Relaxed structures from a DFT study of cyclo[C(CF3)CHC(CF3)OSiHO] adsorbed on Ir(111)

They can include metastable forms and reference structures, such as a clean host or a free molecule. Learned potentials proposed many of the starting structures, and made any amorphous part.

A slab (C5F6H2Ir150O2Si), relaxed in rev-vdW-DF2 with the first 100 atoms held:
166
Lattice="13.643 0 0 -6.8215 11.8152 0 0 0 30" pbc="T T F"
Ir 1.364 0.788 6
Ir 4.093 0.788 6
Ir 6.821 0.788 6
Ir 9.55 0.788 6
Ir 12.279 0.788 6
Ir 0 3.151 6
Ir 2.729 3.151 6
Ir 5.457 3.151 6
Ir 8.186 3.151 6
Ir 10.914 3.151 6
Ir -1.364 5.514 6
Ir 1.364 5.514 6
Ir 4.093 5.514 6
Ir 6.822 5.514 6
Ir 9.55 5.514 6
Ir -2.729 7.877 6
Ir 0 7.877 6
Ir 2.729 7.877 6
Ir 5.457 7.877 6
Ir 8.186 7.877 6
Ir -4.093 10.24 6
Ir -1.364 10.24 6
Ir 1.364 10.24 6
Ir 4.093 10.24 6
Ir 6.822 10.24 6
Ir 0 0 8.228
Ir 2.729 0 8.228
Ir 5.457 0 8.228
Ir 8.186 0 8.228
Ir 10.914 0 8.228
Ir -1.364 2.363 8.228
Ir 1.364 2.363 8.228
Ir 4.093 2.363 8.228
Ir 6.822 2.363 8.228
Ir 9.55 2.363 8.228
Ir -2.729 4.726 8.228
Ir 0 4.726 8.228
Ir 2.729 4.726 8.228
Ir 5.457 4.726 8.228
Ir 8.186 4.726 8.228
Ir -4.093 7.089 8.228
Ir -1.364 7.089 8.228
Ir 1.364 7.089 8.228
Ir 4.093 7.089 8.228
Ir 6.821 7.089 8.228
Ir -5.457 9.452 8.228
Ir -2.729 9.452 8.228
Ir 0 9.452 8.228
Ir 2.729 9.452 8.228
Ir 5.457 9.452 8.228
Ir 0 1.575 10.456
Ir 2.729 1.575 10.456
Ir 5.457 1.575 10.456
Ir 8.186 1.575 10.456
Ir 10.914 1.575 10.456
Ir -1.364 3.938 10.456
Ir 1.364 3.938 10.456
Ir 4.093 3.938 10.456
Ir 6.822 3.938 10.456
Ir 9.55 3.938 10.456
Ir -2.729 6.301 10.456
Ir 0 6.301 10.456
Ir 2.729 6.301 10.456
Ir 5.457 6.301 10.456
Ir 8.186 6.301 10.456
Ir -4.093 8.665 10.456
Ir -1.364 8.665 10.456
Ir 1.364 8.665 10.456
Ir 4.093 8.665 10.456
Ir 6.821 8.665 10.456
Ir -5.457 11.027 10.456
Ir -2.729 11.027 10.456
Ir 0 11.027 10.456
Ir 2.729 11.027 10.456
Ir 5.457 11.027 10.456
Ir 1.364 0.788 12.684
Ir 4.093 0.788 12.684
Ir 6.821 0.788 12.684
Ir 9.55 0.788 12.684
Ir 12.279 0.788 12.684
Ir 0 3.151 12.684
Ir 2.729 3.151 12.684
Ir 5.457 3.151 12.684
Ir 8.186 3.151 12.684
Ir 10.914 3.151 12.684
Ir -1.364 5.514 12.684
Ir 1.364 5.514 12.684
Ir 4.093 5.514 12.684
Ir 6.822 5.514 12.684
Ir 9.55 5.514 12.684
Ir -2.729 7.877 12.684
Ir 0 7.877 12.684
Ir 2.729 7.877 12.684
Ir 5.457 7.877 12.684
Ir 8.186 7.877 12.684
Ir -4.093 10.24 12.684
Ir -1.364 10.24 12.684
Ir 1.364 10.24 12.684
Ir 4.093 10.24 12.684
Ir 6.822 10.24 12.684
Ir 0.002 0.007 14.909
Ir 2.729 0.002 14.903
Ir 5.459 -0.001 14.898
Ir 8.19 -0.001 14.899
Ir 10.92 0.003 14.9
Ir -1.352 2.377 14.903
Ir 1.362 2.378 14.905
Ir 4.09 2.367 14.897
Ir 6.825 2.364 14.896
Ir 9.561 2.364 14.9
Ir -2.708 4.719 14.925
Ir 2.697 4.711 14.941
Ir 5.454 4.726 14.903
Ir 8.194 4.726 14.901
Ir -4.082 7.083 14.908
Ir -1.366 7.087 14.895
Ir 1.37 7.082 14.892
Ir 4.085 7.081 14.911
Ir 6.825 7.087 14.896
Ir -5.453 9.448 14.896
Ir -2.724 9.448 14.9
Ir 0.003 9.445 14.896
Ir 2.729 9.447 14.9
Ir 5.459 9.448 14.893
Ir 0.003 4.719 14.955
Ir 0.009 1.525 17.063
Ir 2.746 1.562 17.073
Ir 5.467 1.572 17.079
Ir 8.183 1.575 17.081
Ir 10.902 1.563 17.072
Ir 4.117 3.936 17.078
Ir 6.823 3.937 17.085
Ir 9.537 3.937 17.082
Ir -2.739 6.314 17.083
Ir 2.746 6.32 17.086
Ir 5.47 6.306 17.082
Ir 8.181 6.305 17.084
Ir 0.009 6.364 17.127
Ir -4.096 8.668 17.087
Ir -1.375 8.682 17.08
Ir 1.381 8.687 17.082
Ir 4.098 8.669 17.086
Ir 6.822 8.662 17.081
Ir -5.454 11.011 17.083
Ir -2.727 11.029 17.084
Ir 0.002 11.032 17.079
Ir 2.732 11.029 17.082
Ir 5.457 11.017 17.082
Ir -1.408 3.938 17.221
Ir 1.394 3.912 17.366
C 0.326 3.395 19.267
C -1.062 3.966 19.342
Si 0.054 6.325 19.446
H 0.397 2.323 19.488
C 1.521 4.175 19.526
F 11.64 1.794 19.867
O -1.153 5.245 19.906
O 1.45 5.479 19.946
F 2.731 2.16 20.03
F 3.85 4.044 20.086
C 11.655 3.109 20.227
F 10.386 3.556 20.211
C 2.641 3.485 20.312
H -0.04 7.494 20.348
F -1.556 3.142 21.511
F 2.387 3.59 21.635

A slab (C5F6H2Ir150O2Si), relaxed in rev-vdW-DF2 with the first 100 atoms held:
166
Lattice="13.643 0 0 -6.8215 11.8152 0 0 0 30" pbc="T T F"
Ir 1.364 0.788 6
Ir 4.093 0.788 6
Ir 6.821 0.788 6
Ir 9.55 0.788 6
Ir 12.279 0.788 6
Ir 0 3.151 6
Ir 2.729 3.151 6
Ir 5.457 3.151 6
Ir 8.186 3.151 6
Ir 10.914 3.151 6
Ir -1.364 5.514 6
Ir 1.364 5.514 6
Ir 4.093 5.514 6
Ir 6.822 5.514 6
Ir 9.55 5.514 6
Ir -2.729 7.877 6
Ir 0 7.877 6
Ir 2.729 7.877 6
Ir 5.457 7.877 6
Ir 8.186 7.877 6
Ir -4.093 10.24 6
Ir -1.364 10.24 6
Ir 1.364 10.24 6
Ir 4.093 10.24 6
Ir 6.822 10.24 6
Ir 0 0 8.228
Ir 2.729 0 8.228
Ir 5.457 0 8.228
Ir 8.186 0 8.228
Ir 10.914 0 8.228
Ir -1.364 2.363 8.228
Ir 1.364 2.363 8.228
Ir 4.093 2.363 8.228
Ir 6.822 2.363 8.228
Ir 9.55 2.363 8.228
Ir -2.729 4.726 8.228
Ir 0 4.726 8.228
Ir 2.729 4.726 8.228
Ir 5.457 4.726 8.228
Ir 8.186 4.726 8.228
Ir -4.093 7.089 8.228
Ir -1.364 7.089 8.228
Ir 1.364 7.089 8.228
Ir 4.093 7.089 8.228
Ir 6.821 7.089 8.228
Ir -5.457 9.452 8.228
Ir -2.729 9.452 8.228
Ir 0 9.452 8.228
Ir 2.729 9.452 8.228
Ir 5.457 9.452 8.228
Ir 0 1.575 10.456
Ir 2.729 1.575 10.456
Ir 5.457 1.575 10.456
Ir 8.186 1.575 10.456
Ir 10.914 1.575 10.456
Ir -1.364 3.938 10.456
Ir 1.364 3.938 10.456
Ir 4.093 3.938 10.456
Ir 6.822 3.938 10.456
Ir 9.55 3.938 10.456
Ir -2.729 6.301 10.456
Ir 0 6.301 10.456
Ir 2.729 6.301 10.456
Ir 5.457 6.301 10.456
Ir 8.186 6.301 10.456
Ir -4.093 8.665 10.456
Ir -1.364 8.665 10.456
Ir 1.364 8.665 10.456
Ir 4.093 8.665 10.456
Ir 6.821 8.665 10.456
Ir -5.457 11.027 10.456
Ir -2.729 11.027 10.456
Ir 0 11.027 10.456
Ir 2.729 11.027 10.456
Ir 5.457 11.027 10.456
Ir 1.364 0.788 12.684
Ir 4.093 0.788 12.684
Ir 6.821 0.788 12.684
Ir 9.55 0.788 12.684
Ir 12.279 0.788 12.684
Ir 0 3.151 12.684
Ir 2.729 3.151 12.684
Ir 5.457 3.151 12.684
Ir 8.186 3.151 12.684
Ir 10.914 3.151 12.684
Ir -1.364 5.514 12.684
Ir 1.364 5.514 12.684
Ir 4.093 5.514 12.684
Ir 6.822 5.514 12.684
Ir 9.55 5.514 12.684
Ir -2.729 7.877 12.684
Ir 0 7.877 12.684
Ir 2.729 7.877 12.684
Ir 5.457 7.877 12.684
Ir 8.186 7.877 12.684
Ir -4.093 10.24 12.684
Ir -1.364 10.24 12.684
Ir 1.364 10.24 12.684
Ir 4.093 10.24 12.684
Ir 6.822 10.24 12.684
Ir 0.003 0.007 14.905
Ir 2.727 0.006 14.903
Ir 5.455 0.001 14.899
Ir 8.187 0 14.895
Ir -1.36 2.373 14.91
Ir 1.359 2.385 14.915
Ir 4.086 2.366 14.9
Ir 6.822 2.365 14.896
Ir 9.557 2.367 14.9
Ir -0.013 4.714 14.912
Ir 2.716 4.719 14.915
Ir 5.454 4.727 14.9
Ir 8.197 4.726 14.905
Ir -4.082 7.085 14.897
Ir -1.357 7.073 14.932
Ir 1.361 7.085 14.909
Ir 4.097 7.088 14.894
Ir 6.834 7.085 14.9
Ir -5.448 9.446 14.902
Ir -2.725 9.446 14.896
Ir -0.001 9.447 14.901
Ir 2.732 9.449 14.889
Ir 5.466 9.447 14.89
Ir 4.095 11.81 14.895
Ir -2.703 4.718 14.952
Ir 0.007 1.53 17.063
Ir 10.883 1.521 17.064
Ir 2.731 1.578 17.084
Ir 5.455 1.579 17.081
Ir 8.169 1.567 17.079
Ir 4.091 3.935 17.084
Ir 6.806 3.938 17.085
Ir 9.498 3.93 17.087
Ir 0.061 6.348 17.088
Ir 2.776 6.326 17.065
Ir 5.476 6.306 17.083
Ir 8.196 6.301 17.082
Ir -4.091 8.663 17.082
Ir -1.368 8.715 17.091
Ir 1.386 8.691 17.076
Ir 4.105 8.671 17.08
Ir 6.826 8.663 17.082
Ir -5.455 11.021 17.085
Ir -2.732 11.038 17.085
Ir 0.001 11.036 17.081
Ir 2.724 11.018 17.08
Ir 5.461 11.007 17.078
Ir 1.369 4 17.223
Ir -2.716 6.32 17.18
Ir -1.474 3.806 17.389
C 0.672 4.507 19.18
O 0.162 5.875 19.188
Si -1.579 6.338 19.237
C -0.417 3.497 19.262
H -0.074 2.478 19.485
C -1.782 3.816 19.601
F 11.301 1.492 19.899
O -2.115 5.027 20.145
F 9.702 2.966 20.183
F 2.68 5.326 20.202
H -1.545 7.486 20.174
C 11.025 2.755 20.32
C 1.679 4.434 20.332
F 2.217 3.196 20.421
F 1.057 4.692 21.513
F 11.313 2.796 21.641

A slab (C5F6H2Ir150O2Si), relaxed in rev-vdW-DF2 with the first 100 atoms held:
166
Lattice="13.643 0 0 -6.8215 11.8152 0 0 0 30" pbc="T T F"
Ir 1.364 0.788 6
Ir 4.093 0.788 6
Ir 6.821 0.788 6
Ir 9.55 0.788 6
Ir 12.279 0.788 6
Ir 0 3.151 6
Ir 2.729 3.151 6
Ir 5.457 3.151 6
Ir 8.186 3.151 6
Ir 10.914 3.151 6
Ir -1.364 5.514 6
Ir 1.364 5.514 6
Ir 4.093 5.514 6
Ir 6.822 5.514 6
Ir 9.55 5.514 6
Ir -2.729 7.877 6
Ir 0 7.877 6
Ir 2.729 7.877 6
Ir 5.457 7.877 6
Ir 8.186 7.877 6
Ir -4.093 10.24 6
Ir -1.364 10.24 6
Ir 1.364 10.24 6
Ir 4.093 10.24 6
Ir 6.822 10.24 6
Ir 0 0 8.228
Ir 2.729 0 8.228
Ir 5.457 0 8.228
Ir 8.186 0 8.228
Ir 10.914 0 8.228
Ir -1.364 2.363 8.228
Ir 1.364 2.363 8.228
Ir 4.093 2.363 8.228
Ir 6.822 2.363 8.228
Ir 9.55 2.363 8.228
Ir -2.729 4.726 8.228
Ir 0 4.726 8.228
Ir 2.729 4.726 8.228
Ir 5.457 4.726 8.228
Ir 8.186 4.726 8.228
Ir -4.093 7.089 8.228
Ir -1.364 7.089 8.228
Ir 1.364 7.089 8.228
Ir 4.093 7.089 8.228
Ir 6.821 7.089 8.228
Ir -5.457 9.452 8.228
Ir -2.729 9.452 8.228
Ir 0 9.452 8.228
Ir 2.729 9.452 8.228
Ir 5.457 9.452 8.228
Ir 0 1.575 10.456
Ir 2.729 1.575 10.456
Ir 5.457 1.575 10.456
Ir 8.186 1.575 10.456
Ir 10.914 1.575 10.456
Ir -1.364 3.938 10.456
Ir 1.364 3.938 10.456
Ir 4.093 3.938 10.456
Ir 6.822 3.938 10.456
Ir 9.55 3.938 10.456
Ir -2.729 6.301 10.456
Ir 0 6.301 10.456
Ir 2.729 6.301 10.456
Ir 5.457 6.301 10.456
Ir 8.186 6.301 10.456
Ir -4.093 8.665 10.456
Ir -1.364 8.665 10.456
Ir 1.364 8.665 10.456
Ir 4.093 8.665 10.456
Ir 6.821 8.665 10.456
Ir -5.457 11.027 10.456
Ir -2.729 11.027 10.456
Ir 0 11.027 10.456
Ir 2.729 11.027 10.456
Ir 5.457 11.027 10.456
Ir 1.364 0.788 12.684
Ir 4.093 0.788 12.684
Ir 6.821 0.788 12.684
Ir 9.55 0.788 12.684
Ir 12.279 0.788 12.684
Ir 0 3.151 12.684
Ir 2.729 3.151 12.684
Ir 5.457 3.151 12.684
Ir 8.186 3.151 12.684
Ir 10.914 3.151 12.684
Ir -1.364 5.514 12.684
Ir 1.364 5.514 12.684
Ir 4.093 5.514 12.684
Ir 6.822 5.514 12.684
Ir 9.55 5.514 12.684
Ir -2.729 7.877 12.684
Ir 0 7.877 12.684
Ir 2.729 7.877 12.684
Ir 5.457 7.877 12.684
Ir 8.186 7.877 12.684
Ir -4.093 10.24 12.684
Ir -1.364 10.24 12.684
Ir 1.364 10.24 12.684
Ir 4.093 10.24 12.684
Ir 6.822 10.24 12.684
Ir -1.363 2.37 14.909
Ir 1.365 2.365 14.903
Ir 4.095 2.362 14.898
Ir 6.825 2.362 14.899
Ir 9.556 2.365 14.9
Ir -2.717 4.739 14.903
Ir -0.002 4.74 14.905
Ir 2.725 4.73 14.897
Ir 5.461 4.727 14.896
Ir 8.197 4.727 14.9
Ir -4.072 7.082 14.925
Ir 1.333 7.074 14.942
Ir 4.089 7.089 14.903
Ir 6.83 7.089 14.901
Ir -5.446 9.445 14.908
Ir -2.73 9.45 14.895
Ir 0.006 9.444 14.893
Ir 2.721 9.444 14.911
Ir 5.461 9.449 14.896
Ir -6.818 11.81 14.896
Ir -4.089 11.81 14.9
Ir -1.361 11.808 14.896
Ir 1.365 11.81 14.9
Ir 4.094 11.81 14.893
Ir -1.362 7.082 14.956
Ir 0.004 1.559 17.083
Ir 2.731 1.576 17.084
Ir 5.459 1.579 17.079
Ir 8.19 1.576 17.082
Ir 10.914 1.565 17.082
Ir -1.355 3.888 17.062
Ir 1.382 3.924 17.073
Ir 4.103 3.934 17.08
Ir 6.819 3.937 17.081
Ir 9.538 3.925 17.072
Ir 2.752 6.298 17.078
Ir 5.459 6.3 17.085
Ir 8.173 6.3 17.082
Ir -4.104 8.676 17.084
Ir -1.355 8.727 17.13
Ir 1.381 8.682 17.086
Ir 4.105 8.668 17.082
Ir 6.817 8.667 17.084
Ir -5.461 11.03 17.087
Ir -2.74 11.045 17.08
Ir 0.016 11.049 17.082
Ir 2.734 11.032 17.086
Ir 5.458 11.025 17.081
Ir -2.773 6.299 17.221
Ir 0.031 6.274 17.366
C -1.036 5.755 19.266
C -2.425 6.323 19.342
Si -1.313 8.685 19.448
H -0.962 4.683 19.487
C 0.157 6.537 19.527
F 10.276 4.15 19.859
O -2.518 7.601 19.908
O 0.084 7.839 19.948
F 1.374 4.523 20.029
F 2.486 6.412 20.09
C 10.292 5.463 20.225
F 9.024 5.911 20.212
C 1.279 5.848 20.314
H -1.411 9.852 20.351
F -2.917 5.49 21.508
F 1.022 5.948 21.636
